Relaxed structures: I-42d CuInSe2(110) on F-43m CdS(110)

1 cell of CuInSe2(110) on 2 of CdS(110), with [1-11] along [1-1-2]; the film is strained by +1.3% and +0.9% in the plane and −1.0% along its normal. The learned potential PET-MAD placed the film on the substrate, for up to three pairs of terminations. DFT then relaxed up to 6 Å on each side of the interface, with the rest of the substrate held and the rest of the film rigid, and the same atoms of each slab alone.

The interface (22 Cd, 11 Cu, 11 In, 22 S and 22 Se atoms), relaxed in r2SCAN+rVV10:
88
Lattice="4.1451 5.862 0 -4.1451 5.862 0 0 0 57.6" pbc="T T F"
S -2.065 7.452 7.153
S 2.08 7.452 7.153
Cd 0.007 0.443 7.801
Cd 0.007 6.305 7.801
Cd -2.067 2.965 9.25
Cd 2.078 2.965 9.25
S 0.005 4.418 9.419
S 0.005 10.28 9.419
S -2.069 7.373 11.39
S 2.076 7.373 11.39
Cd 0.003 0.048 11.484
Cd 0.003 5.91 11.484
Cd -2.073 2.931 13.495
Cd 2.073 2.931 13.495
S 0 4.396 13.495
S 0 10.258 13.495
Cd 0 0 15.567
Cd 0 5.862 15.567
S -2.073 7.327 15.567
S 2.073 7.327 15.567
Cd -2.073 2.931 17.64
Cd 2.073 2.931 17.64
S 0 4.396 17.64
S 0 10.258 17.64
Cd 0 0 19.712
Cd 0 5.862 19.712
S -2.073 7.327 19.712
S 2.073 7.327 19.712
Cd -2.073 2.931 21.785
Cd 2.073 2.931 21.785
S 0 4.396 21.785
S 0 10.258 21.785
Cd 0.009 0.013 23.841
Cd -0.003 5.879 23.834
S -2.07 7.34 23.856
S 2.076 7.33 23.852
Cd -2.073 2.977 25.885
S 0.016 4.402 25.89
S -0.004 10.273 25.903
Cd -2.061 8.784 25.955
Cd -0.063 5.91 27.919
Cd -4.066 5.854 27.996
S 2.086 7.32 27.957
S -2.074 7.385 28.044
Cu -1.983 8.626 29.927
Se 0.147 4.2 29.973
In 2.002 8.75 30.024
Se -0.141 10.167 30.106
Se -2.193 7.206 31.885
Cu 0.017 11.622 32.014
In 0.002 5.798 32.062
Se 2.212 7.205 32.122
Se 0.129 10.14 33.919
In -2.063 8.703 34.032
Cu 2.072 8.695 34.027
Se -0.121 4.269 34.169
Se 1.953 7.213 35.938
Cu 0.002 5.772 36.058
In 0.003 11.634 36.058
Se -1.947 7.213 36.181
Se 0.127 4.281 37.962
Cu -2.07 8.702 38.086
In 2.076 8.704 38.085
Se -0.121 10.145 38.205
Se -2.192 7.213 39.99
In 0.003 5.772 40.11
Cu 0.002 11.634 40.111
Se 2.198 7.213 40.233
Se 0.127 10.143 42.014
In -2.069 8.704 42.137
Cu 2.075 8.702 42.138
Se -0.121 4.283 42.258
Se 1.953 7.213 44.042
Cu 0.002 5.772 44.163
In 0.003 11.634 44.162
Se -1.947 7.213 44.285
Se 0.126 4.287 46.055
Cu -2.081 8.693 46.223
In 2.103 8.685 46.196
Se -0.105 10.115 46.303
Se -2.289 7.134 48.074
In -0.053 5.817 48.191
Se 2.215 7.136 48.302
Cu -0.044 11.369 48.38
Cu -2.104 3.233 49.607
In 2.21 3.321 49.605
Se -0.08 4.316 50.306
Se 0.183 10.227 50.457

The strained slab of I-42d CuInSe2(110) alone (11 Cu, 11 In and 22 Se atoms), relaxed in r2SCAN+rVV10:
44
Lattice="4.1451 5.862 0 -4.1451 5.862 0 0 0 34.56" pbc="T T F"
Se -0.192 10.223 6.939
Se 0.085 4.306 7.084
Cu 2.099 3.234 7.777
In -2.212 3.324 7.777
Cu 0.057 11.387 8.997
Se -2.206 7.142 9.091
In 0.06 5.814 9.194
Se 2.296 7.141 9.317
Se 0.114 10.121 11.081
In -2.097 8.694 11.2
Cu 2.086 8.692 11.17
Se -0.125 4.294 11.335
Se 1.948 7.217 13.109
Cu -0.003 5.776 13.229
In -0.001 11.638 13.229
Se -1.952 7.217 13.352
Se 0.123 4.285 15.133
Cu -2.074 8.706 15.257
In 2.071 8.708 15.256
Se -0.125 10.149 15.377
Se -2.197 7.217 17.161
In -0.001 5.776 17.281
Cu -0.003 11.638 17.282
Se 2.193 7.217 17.404
Se 0.123 10.147 19.185
In -2.074 8.708 19.308
Cu 2.071 8.706 19.309
Se -0.125 4.287 19.429
Se 1.948 7.217 21.213
Cu -0.003 5.776 21.334
In -0.001 11.638 21.333
Se -1.952 7.217 21.457
Se 0.122 4.291 23.226
Cu -2.085 8.697 23.394
In 2.099 8.689 23.367
Se -0.11 10.119 23.474
Se -2.294 7.138 25.245
In -0.058 5.821 25.363
Se 2.211 7.14 25.473
Cu -0.049 11.373 25.552
Cu -2.108 3.237 26.779
In 2.205 3.325 26.776
Se -0.084 4.32 27.478
Se 0.179 10.232 27.628
